Relaxed structures from a DFT study of a vacancy of B next to interstitial H in BAs (F-43m)

They can include metastable forms and reference structures, such as a clean host or a free molecule. Learned potentials proposed many of the starting structures, and made any amorphous part.

A periodic cell (As128B127H, net moment 2 μB), relaxed in HSE06:
256
Lattice="-9.5423 9.5423 9.5423 9.5423 -9.5423 9.5423 9.5423 9.5423 -9.5423" pbc="T T T"
As 8.353 8.354 -8.349
B 9.542 7.157 -7.157
B 7.157 9.543 -7.157
As 8.349 5.965 -5.964
As 5.964 8.35 -5.964
B 9.541 4.772 -4.771
B 7.156 7.157 -4.771
B 4.771 9.542 -4.771
As 8.349 3.579 -3.579
As 13.119 3.579 -3.577
As 5.963 5.963 -3.58
As 10.734 5.966 -3.577
As 3.578 8.349 -3.579
As 8.351 8.351 -3.577
As 5.965 10.735 -3.577
As 3.579 13.12 -3.577
B 4.77 2.385 -2.387
B 9.541 2.386 -2.386
B 14.308 2.387 -2.38
B 7.155 4.77 -2.387
B 11.927 4.772 -2.385
B 4.769 7.156 -2.387
B 9.543 7.159 -2.383
B 2.385 9.542 -2.385
B 7.158 9.543 -2.383
B 4.772 11.927 -2.385
B 2.386 14.308 -2.38
As 3.578 1.193 -1.193
As 8.349 1.193 -1.193
As 13.117 1.193 -1.19
As 1.192 3.579 -1.193
As 5.962 3.577 -1.193
As 10.734 3.579 -1.193
As 3.577 5.963 -1.193
As 8.347 5.963 -1.193
As 1.192 8.349 -1.193
As 5.962 8.348 -1.193
As 3.578 10.735 -1.193
As 1.193 13.118 -1.19
B 0.002 0.003 0.001
B 4.771 0 0
B 9.542 0 0
B 14.312 0.001 0.001
B 2.384 2.385 0
B 7.156 2.385 -0.001
B 11.926 2.386 0.001
B -0.001 4.771 0
B 4.765 4.766 -0.001
B 9.541 4.77 0
B 7.141 7.141 0
B 2.384 7.156 -0.001
B 11.925 7.156 0.002
B -0.001 9.542 0
B 4.77 9.541 0
B 9.503 9.504 0.008
B 2.385 11.927 0.001
B 7.156 11.926 0.002
B 0 14.313 0.001
As 3.578 -1.193 1.193
As 8.349 -1.193 1.192
As 13.12 -1.193 1.193
As 1.193 1.194 1.193
As 5.963 1.192 1.192
As 10.735 1.192 1.192
As 15.506 1.193 1.194
As -1.194 3.579 1.193
As 3.575 3.576 1.193
As 8.349 3.577 1.192
As 13.12 3.579 1.193
As 1.192 5.964 1.192
As 5.954 5.955 1.193
As 10.733 5.962 1.195
As 3.576 8.35 1.192
As 8.321 8.322 1.2
As -1.194 8.35 1.192
As 1.192 10.736 1.192
As 5.961 10.734 1.195
As -1.193 13.121 1.193
As 3.578 13.121 1.193
As 1.193 15.506 1.193
B 4.771 -2.386 2.386
B 9.543 -2.385 2.384
B 2.386 0 2.386
B 7.157 0 2.385
B 11.928 0 2.386
B -0.001 2.386 2.386
B 4.77 2.384 2.385
B 9.544 2.385 2.383
B 14.313 2.386 2.386
B -2.386 4.772 2.386
B 2.384 4.771 2.385
B 7.154 4.767 2.384
B 11.928 4.77 2.387
B 9.536 7.146 2.392
B -0.001 7.157 2.385
B 4.767 7.155 2.384
B -2.386 9.544 2.384
B 2.385 9.545 2.383
B 7.145 9.537 2.392
B -0.001 11.929 2.386
B 4.77 11.928 2.387
B 2.385 14.314 2.386
As 3.578 -3.578 3.579
As 1.193 -1.192 3.579
As 5.964 -1.193 3.578
As 10.735 -1.193 3.578
As -1.193 1.193 3.579
As 3.578 1.193 3.578
As 8.353 1.192 3.574
As 13.121 1.193 3.579
As -3.578 3.579 3.579
As 1.193 3.578 3.578
As 5.964 3.577 3.576
As 10.736 3.577 3.579
As -1.193 5.964 3.578
As 3.576 5.965 3.576
As 8.345 5.957 3.582
As 5.956 8.346 3.582
As 10.728 8.322 3.606
As 1.192 8.354 3.574
As -1.194 10.736 3.578
As 3.576 10.736 3.578
As 8.321 10.728 3.606
As 1.192 13.121 3.579
B 4.769 -4.77 4.772
B 2.384 -2.385 4.771
B 7.156 -2.386 4.771
B 11.927 -2.385 4.771
B 0.001 0.002 4.771
B 4.771 0.003 4.772
B 9.542 0 4.771
B -2.385 2.385 4.771
B 2.387 2.388 4.772
B 7.164 2.386 4.763
B 11.928 2.385 4.772
B -4.77 4.77 4.772
B 0.002 4.772 4.773
B 4.772 4.773 4.766
B 9.543 4.767 4.773
B 11.928 7.141 4.787
B -2.386 7.157 4.771
B 2.385 7.165 4.763
B 7.154 7.155 4.773
B -0.001 9.543 4.771
B 4.767 9.544 4.773
B 9.536 9.536 4.782
B -2.386 11.927 4.771
B 2.384 11.929 4.772
B 7.141 11.928 4.787
As 8.347 -5.964 5.965
As 5.963 -3.577 5.965
As 10.734 -3.579 5.963
As 3.579 -1.189 5.966
As 8.349 -1.193 5.964
As 1.194 1.195 5.965
As 5.974 1.195 5.953
As 10.735 1.192 5.964
As -1.19 3.579 5.966
As 3.583 3.584 5.957
As 8.351 3.577 5.963
As -3.577 5.963 5.965
As 1.194 5.975 5.953
As 5.963 5.964 5.964
As 10.734 5.955 5.973
As -5.964 8.348 5.965
As -1.193 8.35 5.964
As 8.345 8.346 5.971
As 3.576 8.352 5.963
As -3.58 10.735 5.963
As 1.192 10.736 5.964
As 5.954 10.735 5.973
B 4.786 2.392 7.142
B 2.391 4.786 7.142
B 9.541 -7.156 7.158
B 7.155 -4.77 7.158
B 11.927 -4.772 7.156
B 4.768 -2.382 7.159
B 9.541 -2.386 7.156
B 2.386 0.014 7.165
B 7.155 0.003 7.157
B 0.013 2.387 7.165
B 9.542 2.384 7.157
B -2.382 4.769 7.159
B 7.162 4.773 7.155
B -4.77 7.156 7.158
B 0.002 7.156 7.157
B 4.772 7.162 7.155
B 9.543 7.155 7.161
B -7.157 9.541 7.158
B -2.386 9.542 7.156
B 2.384 9.543 7.157
B 7.154 9.544 7.161
As 8.349 -3.578 8.349
As 5.961 -1.189 8.349
As 3.606 1.218 8.321
As 8.349 1.193 8.35
As 1.218 3.607 8.321
As 5.971 3.584 8.344
As -1.19 5.962 8.349
As 3.583 5.971 8.344
As -3.578 8.349 8.349
As 1.193 8.35 8.35
As 8.349 -8.348 8.351
As 5.962 -5.963 8.351
As 3.577 -3.577 8.351
As 1.194 -1.189 8.355
As -1.19 1.195 8.355
As -3.578 3.577 8.351
As -5.964 5.963 8.351
As 8.351 5.965 8.351
As -8.349 8.35 8.351
As 5.964 8.352 8.351
B 7.156 -7.156 9.543
B 4.77 -4.77 9.543
B 7.156 -2.385 9.543
B 4.763 0.014 9.541
B 7.156 2.388 9.54
B -4.771 4.771 9.543
B 0.013 4.763 9.541
B 4.786 4.786 9.536
B -7.156 7.156 9.543
B -2.385 7.157 9.543
B 2.387 7.157 9.54
B 7.164 7.165 9.542
H 1.941 1.941 9.987
As 5.963 -3.577 10.735
As 3.572 -1.189 10.734
As 5.963 1.195 10.733
As -1.19 3.573 10.734
As 3.606 3.607 10.71
As -3.577 5.963 10.735
As 1.194 5.963 10.733
As 5.974 5.975 10.733
As 1.079 1.08 10.848
B 4.769 -2.383 11.927
B 4.763 2.387 11.914
B -2.384 4.769 11.927
B 2.386 4.763 11.914
B 7.155 4.772 11.926
B 4.771 7.156 11.926
B 2.377 -0.039 11.967
B -0.039 2.378 11.967
As 3.578 -3.58 13.122
As 5.963 -1.191 13.119
As 3.572 1.195 13.117
As -3.58 3.579 13.122
As 1.194 3.573 13.117
As 5.962 3.579 13.117
As -1.192 5.963 13.119
As 3.579 5.962 13.117
B 4.769 0.001 14.311
B 2.383 2.383 14.314
B 0 4.769 14.311
B 4.768 4.769 14.31
As 1.191 1.191 15.509
As 3.577 3.577 15.505

A periodic cell (As128B127H, charge -1, net moment 1 μB), relaxed in HSE06:
256
Lattice="-9.5423 9.5423 9.5423 9.5423 -9.5423 9.5423 9.5423 9.5423 -9.5423" pbc="T T T"
As 8.354 8.356 -8.349
B 9.541 7.158 -7.156
B 7.16 9.546 -7.153
As 8.346 5.964 -5.965
As 5.965 8.353 -5.961
B 11.929 7.139 -4.785
B 7.158 7.159 -4.769
B 4.775 9.546 -4.766
As 5.962 5.963 -3.582
As 10.733 5.96 -3.58
As 3.579 8.354 -3.575
As 8.353 8.351 -3.573
As 5.971 10.737 -3.572
As 3.58 13.12 -3.575
B 14.311 2.385 -2.383
B 2.387 4.771 -2.388
B 7.154 4.771 -2.388
B 11.927 4.768 -2.387
B 4.773 7.158 -2.385
B 9.544 7.155 -2.381
B 2.386 9.545 -2.383
B 7.167 9.548 -2.377
B 4.775 11.929 -2.383
B 2.384 14.309 -2.381
As 8.346 1.195 -1.195
As 13.119 1.195 -1.191
As 1.196 3.576 -1.195
As 5.96 3.578 -1.195
As 10.732 3.578 -1.194
As 3.578 5.964 -1.194
As 8.346 5.962 -1.192
As 13.121 5.959 -1.193
As 1.192 8.35 -1.193
As 5.968 8.349 -1.19
As 10.734 8.348 -1.184
As 3.58 10.735 -1.191
As 1.191 13.119 -1.19
B 0.004 0.004 0.001
B 4.768 0.003 -0.001
B 9.54 0.004 -0.001
B 14.314 0.004 0.002
B 2.386 2.384 0
B 7.154 2.386 -0.001
B 11.926 2.386 0.001
B 0.006 4.765 0
B 4.766 4.767 0.001
B 9.54 4.769 0.001
B 7.148 7.145 0.006
B 2.386 7.157 0
B 11.928 7.15 -0.001
B 4.774 9.542 0.001
B 9.539 9.528 0.032
B 2.385 11.927 -0.001
As 3.578 -1.193 1.193
As 8.347 -1.188 1.192
As 13.121 -1.188 1.194
As 1.194 1.194 1.195
As 5.961 1.194 1.193
As 10.734 1.195 1.194
As 15.509 1.195 1.195
As -1.19 3.577 1.195
As 3.575 3.577 1.194
As 8.347 3.578 1.194
As 13.121 3.578 1.195
As 1.193 5.963 1.194
As 5.957 5.957 1.193
As 10.733 5.962 1.194
As 8.342 8.336 1.192
As 3.579 8.35 1.193
As 1.191 10.736 1.191
As 5.97 10.734 1.192
As 3.58 13.118 1.189
As 1.191 15.506 1.192
B 9.541 -2.376 2.386
B 14.314 -2.38 2.387
B 2.386 -0.001 2.387
B 7.155 0.002 2.385
B 11.929 0.004 2.388
B 0.002 2.386 2.39
B 4.768 2.385 2.388
B 9.541 2.386 2.386
B 14.316 2.387 2.389
B -2.384 4.77 2.388
B 2.385 4.771 2.389
B 7.152 4.768 2.388
B 11.927 4.769 2.387
B -0.001 7.158 2.386
B 4.769 7.155 2.387
B 9.538 7.15 2.39
B 2.385 9.546 2.382
B 7.158 9.538 2.387
B -0.004 11.928 2.383
B 4.774 11.927 2.382
B 2.385 14.308 2.379
As 13.116 -3.569 3.578
As 1.193 -1.195 3.581
As 5.965 -1.194 3.577
As 10.735 -1.188 3.581
As -1.188 1.194 3.585
As 3.577 1.192 3.582
As 8.349 1.194 3.579
As 13.122 1.195 3.582
As -3.573 3.578 3.585
As 1.194 3.578 3.585
As 5.96 3.578 3.582
As 10.734 3.578 3.581
As -1.192 5.964 3.582
As 3.576 5.966 3.581
As 8.347 5.96 3.581
As 13.12 5.962 3.582
As 5.963 8.35 3.579
As 10.735 8.336 3.586
As 1.191 8.356 3.573
As -1.2 10.736 3.574
As 3.579 10.737 3.575
As 1.19 13.12 3.575
As 3.579 15.496 3.569
B 7.159 -2.389 4.769
B 11.93 -2.377 4.775
B 0.006 0.003 4.779
B 4.771 -0.005 4.77
B 9.543 0.002 4.772
B -2.376 2.389 4.781
B 2.387 2.386 4.779
B 7.157 2.384 4.771
B 11.928 2.386 4.774
B -4.77 4.771 4.774
B 0.004 4.774 4.779
B 4.767 4.77 4.777
B 9.539 4.768 4.775
B 11.921 7.145 4.78
B -2.388 7.159 4.77
B 2.382 7.168 4.765
B 7.155 7.155 4.773
B -0.004 9.546 4.767
B 4.77 9.545 4.77
B 9.54 9.538 4.77
B -2.396 11.931 4.761
B 2.384 11.928 4.768
B 7.152 11.921 4.775
B -0.003 14.312 4.769
B 4.773 14.307 4.766
As 3.58 -1.221 5.944
As 5.968 -3.587 5.96
As 10.736 -3.578 5.961
As 8.351 -1.194 5.962
As 1.203 1.192 5.98
As 5.963 1.193 5.964
As 10.734 1.194 5.967
As -1.173 3.577 5.984
As 3.569 3.586 5.975
As 8.345 3.578 5.967
As -3.575 5.963 5.966
As 1.195 5.979 5.96
As 5.961 5.966 5.967
As 10.734 5.957 5.971
As 8.349 8.35 5.964
As -1.196 8.353 5.962
As 3.578 8.356 5.961
As -3.585 10.737 5.956
As 1.19 10.737 5.961
As 5.961 10.737 5.967
As -1.2 13.12 5.958
As 3.578 13.119 5.962
B 2.398 -0.043 7.13
B 7.162 -4.777 7.154
B 4.776 -2.399 7.151
B 9.545 -2.388 7.156
B 7.158 -0.005 7.156
B 0.038 2.394 7.196
B 4.77 2.389 7.158
B 9.54 2.385 7.159
B -2.378 4.773 7.162
B 2.376 4.796 7.157
B 7.151 4.77 7.161
B -4.772 7.158 7.155
B -0.002 7.163 7.156
B 4.772 7.169 7.156
B 9.54 7.155 7.158
B -2.391 9.546 7.153
B 2.383 9.546 7.156
B 7.158 9.545 7.157
B -4.774 11.929 7.153
B -0.004 11.929 7.153
As 8.353 -8.348 8.349
As 5.965 -5.966 8.349
As 8.358 -3.589 8.349
As 5.984 -1.221 8.347
As 3.631 1.106 8.296
As -5.963 5.964 8.349
As 3.583 5.981 8.345
As -8.35 8.35 8.349
As -3.582 8.354 8.348
As 1.191 8.355 8.349
As 5.967 8.356 8.35
As -5.966 10.735 8.347
As -1.172 1.191 8.366
As 8.345 1.192 8.35
As -3.572 3.578 8.352
As 1.244 3.618 8.394
As 5.953 3.586 8.359
As -1.193 5.973 8.354
As 8.346 5.966 8.352
H 2.587 1.618 9.341
B 7.159 -7.157 9.543
B 4.773 -4.774 9.542
B 7.17 -2.403 9.541
B 4.797 -0.043 9.529
B 9.54 -0.001 9.542
B -2.376 2.386 9.545
B 7.149 2.386 9.54
B -4.769 4.771 9.541
B 0.005 4.785 9.538
B 9.539 4.771 9.543
B -7.157 7.157 9.542
B -2.39 7.165 9.54
B 2.385 7.164 9.543
B 7.163 7.168 9.545
B 4.77 4.796 9.552
As 5.965 -3.582 10.737
As 3.569 -1.194 10.736
As 8.347 -1.195 10.734
As 1.205 1.204 10.723
As 5.948 1.192 10.724
As -1.178 3.576 10.735
As 3.533 3.618 10.684
As 8.343 3.579 10.734
As -3.575 5.964 10.734
As 1.188 5.977 10.739
As 5.968 5.979 10.732
B 4.767 -2.388 11.925
B 2.353 -0.014 11.931
B 7.148 0.003 11.922
B -0.002 2.363 11.929
B 4.732 2.394 11.889
B -2.38 4.768 11.922
B 2.39 4.785 11.923
B 7.149 4.774 11.923
B -4.771 7.154 11.925
As 5.958 -1.191 13.117
As -1.195 1.194 13.123
As 3.562 1.191 13.1
As -3.574 3.575 13.118
As 1.192 3.576 13.106
As 5.943 3.577 13.1
As -1.19 5.963 13.117
B 4.762 0.006 14.303
B 2.383 2.386 14.304
B 0.005 4.768 14.308
B 4.766 4.773 14.305
As 3.576 -1.194 15.502
As 1.193 1.192 15.5
As -1.19 3.575 15.501
As 3.575 3.577 15.499
B 2.384 0 16.696
B 0.003 2.384 16.696

A periodic cell (As128B127H, charge -2), relaxed in HSE06:
256
Lattice="-9.5423 9.5423 9.5423 9.5423 -9.5423 9.5423 9.5423 9.5423 -9.5423" pbc="T T T"
H 9.146 9.146 -9.146
As 8.273 8.273 -8.273
B 9.541 7.136 -7.136
B 7.135 9.541 -7.136
As 8.352 5.949 -5.949
As 5.949 8.352 -5.949
B 4.766 4.766 -4.766
B 9.54 4.761 -4.761
B 7.153 7.153 -4.767
B 4.761 9.541 -4.761
As 3.572 3.572 -3.572
As 8.348 3.572 -3.572
As 13.121 3.58 -3.58
As 5.961 5.961 -3.575
As 10.735 5.966 -3.58
As 3.572 8.348 -3.572
As 8.35 8.351 -3.581
As 5.966 10.735 -3.58
As 3.579 13.121 -3.58
B 4.763 2.377 -2.377
B 9.542 2.382 -2.382
B 14.315 2.39 -2.39
B 2.376 4.763 -2.377
B 7.154 4.768 -2.381
B 11.926 4.774 -2.387
B 4.767 7.154 -2.381
B 9.541 7.157 -2.386
B 2.382 9.542 -2.382
B 7.157 9.541 -2.386
B 4.774 11.926 -2.387
B 2.39 14.315 -2.39
As 3.558 1.187 -1.187
As 8.347 1.191 -1.191
As 13.125 1.194 -1.194
As 17.919 1.162 -1.162
As 1.186 3.558 -1.187
As 5.959 3.576 -1.19
As 10.736 3.578 -1.193
As 3.576 5.959 -1.19
As 8.349 5.964 -1.192
As 1.191 8.348 -1.191
As 5.964 8.349 -1.192
As 3.578 10.736 -1.193
As 1.194 13.125 -1.194
As 1.162 17.919 -1.162
B 4.763 0 0
B 9.542 0 0
B 14.318 0 0
B 2.38 2.381 0.032
B 7.155 2.385 0.002
B 11.93 2.385 -0.001
B 0 4.764 0
B 4.777 4.777 0.009
B 9.543 4.771 0
B 2.385 7.155 0.002
B 7.16 7.16 0.002
B 0 9.542 0
B 4.771 9.543 0
B 2.385 11.93 -0.001
B 0 14.318 0
As 3.561 -1.187 1.187
As 8.348 -1.191 1.191
As 13.123 -1.192 1.192
As 1.162 1.162 1.165
As 5.958 1.193 1.192
As 10.736 1.191 1.19
As 15.518 1.199 1.18
As -1.187 3.561 1.187
As 3.579 3.579 1.188
As 8.349 3.578 1.193
As 13.123 3.58 1.189
As 1.192 5.958 1.192
As 5.968 5.969 1.193
As 10.735 5.965 1.193
As -1.191 8.348 1.191
As 3.578 8.349 1.193
As 8.351 8.352 1.195
As 1.191 10.736 1.19
As 5.965 10.735 1.193
As -1.192 13.123 1.192
As 3.58 13.124 1.189
As 1.199 15.518 1.18
B 4.765 -2.377 2.377
B 9.54 -2.382 2.382
B 14.309 -2.389 2.389
B 2.39 0.037 2.385
B 7.155 0.002 2.384
B 11.928 -0.001 2.385
B 0.037 2.391 2.385
B 4.77 2.389 2.388
B 9.544 2.381 2.381
B 14.318 2.381 2.379
B -2.377 4.765 2.377
B 2.389 4.771 2.388
B 7.16 4.774 2.388
B 11.93 4.769 2.383
B 0.002 7.155 2.384
B 4.774 7.16 2.388
B 9.544 7.158 2.388
B -2.382 9.54 2.382
B 2.381 9.544 2.381
B 7.158 9.544 2.388
B -0.001 11.929 2.385
B 4.769 11.93 2.383
B -2.389 14.309 2.389
B 2.381 14.318 2.379
As 3.576 -3.573 3.573
As 8.349 -3.574 3.574
As 13.117 -3.581 3.581
As 1.199 -1.18 3.567
As 5.961 -1.19 3.578
As 10.734 -1.193 3.578
As -1.18 1.199 3.567
As 3.586 1.189 3.584
As 8.349 1.193 3.577
As 13.122 1.193 3.577
As -3.573 3.576 3.573
As 1.188 3.586 3.584
As 5.965 3.579 3.578
As 10.735 3.573 3.571
As -1.19 5.961 3.578
As 3.579 5.965 3.578
As 8.352 5.965 3.581
As -3.574 8.349 3.574
As 1.193 8.349 3.577
As 5.965 8.352 3.581
As -1.193 10.735 3.578
As 3.572 10.735 3.571
As -3.582 13.117 3.581
As 1.193 13.122 3.577
B 4.768 -4.767 4.767
B 9.533 -4.765 4.765
B 2.381 -2.379 4.766
B 7.154 -2.382 4.768
B 11.923 -2.388 4.775
B 0 0 4.767
B 4.781 0.009 4.78
B 9.542 0 4.771
B -2.379 2.382 4.766
B 2.39 2.39 4.769
B 7.159 2.388 4.773
B 11.929 2.384 4.769
B -4.767 4.768 4.767
B 0.009 4.781 4.78
B 4.775 4.775 4.774
B 9.551 4.762 4.761
B -2.383 7.155 4.768
B 2.388 7.159 4.773
B 7.165 7.166 4.777
B -4.765 9.534 4.765
B 0 9.542 4.771
B 4.762 9.551 4.761
B -2.388 11.924 4.775
B 2.384 11.93 4.769
As 8.354 -5.963 5.963
As 5.964 -3.578 5.963
As 10.732 -3.584 5.966
As 3.58 -1.189 5.961
As 8.349 -1.193 5.964
As 1.194 1.194 5.959
As 5.971 1.193 5.97
As 10.735 1.194 5.964
As -1.189 3.58 5.961
As 3.579 3.58 5.964
As 8.353 3.581 5.962
As -3.578 5.964 5.963
As 1.193 5.971 5.97
As 5.969 5.969 5.966
As 10.731 5.958 5.957
As -1.194 8.35 5.964
As -5.963 8.355 5.963
As 3.581 8.353 5.962
As 8.355 8.355 5.981
As -3.584 10.732 5.966
As 1.193 10.735 5.964
As 5.958 10.731 5.957
B 9.51 -7.162 7.162
B 7.154 -4.772 7.153
B 4.769 -2.383 7.154
B 9.54 -2.388 7.157
B 2.385 0.001 7.155
B 7.161 0.002 7.161
B 0.001 2.385 7.155
B 4.774 2.387 7.158
B 9.544 2.388 7.157
B -2.383 4.769 7.154
B 2.387 4.774 7.158
B 7.163 4.776 7.161
B -4.772 7.154 7.153
B 0.002 7.161 7.161
B 4.776 7.163 7.161
B 9.579 7.158 7.152
B -7.162 9.51 7.162
B -2.388 9.541 7.157
B 2.388 9.544 7.157
B 7.157 9.579 7.152
As 3.572 -3.571 8.349
As 8.35 -3.584 8.35
As 1.191 -1.19 8.349
As 5.965 -1.193 8.349
As -1.19 1.191 8.349
As 3.578 1.193 8.349
As -3.571 3.573 8.349
As 1.193 3.578 8.349
As 5.966 3.58 8.349
As -1.193 5.965 8.349
As 3.58 5.966 8.349
As 8.362 5.975 8.343
As -3.584 8.35 8.35
As 5.975 8.363 8.343
As 5.958 -5.957 8.354
As 8.352 1.194 8.351
As -5.957 5.958 8.354
As 1.194 8.352 8.351
B 7.157 -7.152 9.505
B 4.762 -4.761 9.533
B 2.381 -2.381 9.541
B 7.158 -2.388 9.54
B 0 0 9.542
B 4.771 0 9.542
B -2.381 2.381 9.541
B 2.382 2.382 9.543
B 7.157 2.386 9.544
B -4.761 4.762 9.533
B -0.001 4.771 9.542
B 4.761 4.761 9.544
B 7.135 7.136 9.544
B -7.152 7.158 9.505
B -2.388 7.158 9.54
B 2.386 7.157 9.544
As 5.965 -3.581 10.732
As 3.578 -1.193 10.736
As 1.191 1.191 10.737
As 5.964 1.192 10.735
As -1.193 3.578 10.736
As 3.572 3.572 10.736
As 5.949 5.949 10.733
As -3.581 5.965 10.732
As 1.192 5.964 10.735
B 4.774 -2.388 11.925
B 2.385 -0.002 11.93
B -0.002 2.385 11.93
B 4.767 2.381 11.93
B -2.388 4.774 11.925
B 2.381 4.768 11.93
As 3.579 -3.578 13.12
As 1.192 -1.192 13.126
As -1.192 1.193 13.126
As 3.576 1.19 13.126
As -3.579 3.579 13.12
As 1.19 3.576 13.126
B 2.389 -2.388 14.314
B 0 0 14.321
B -2.389 2.389 14.314
B 2.376 2.377 14.322
As 1.186 1.187 15.527
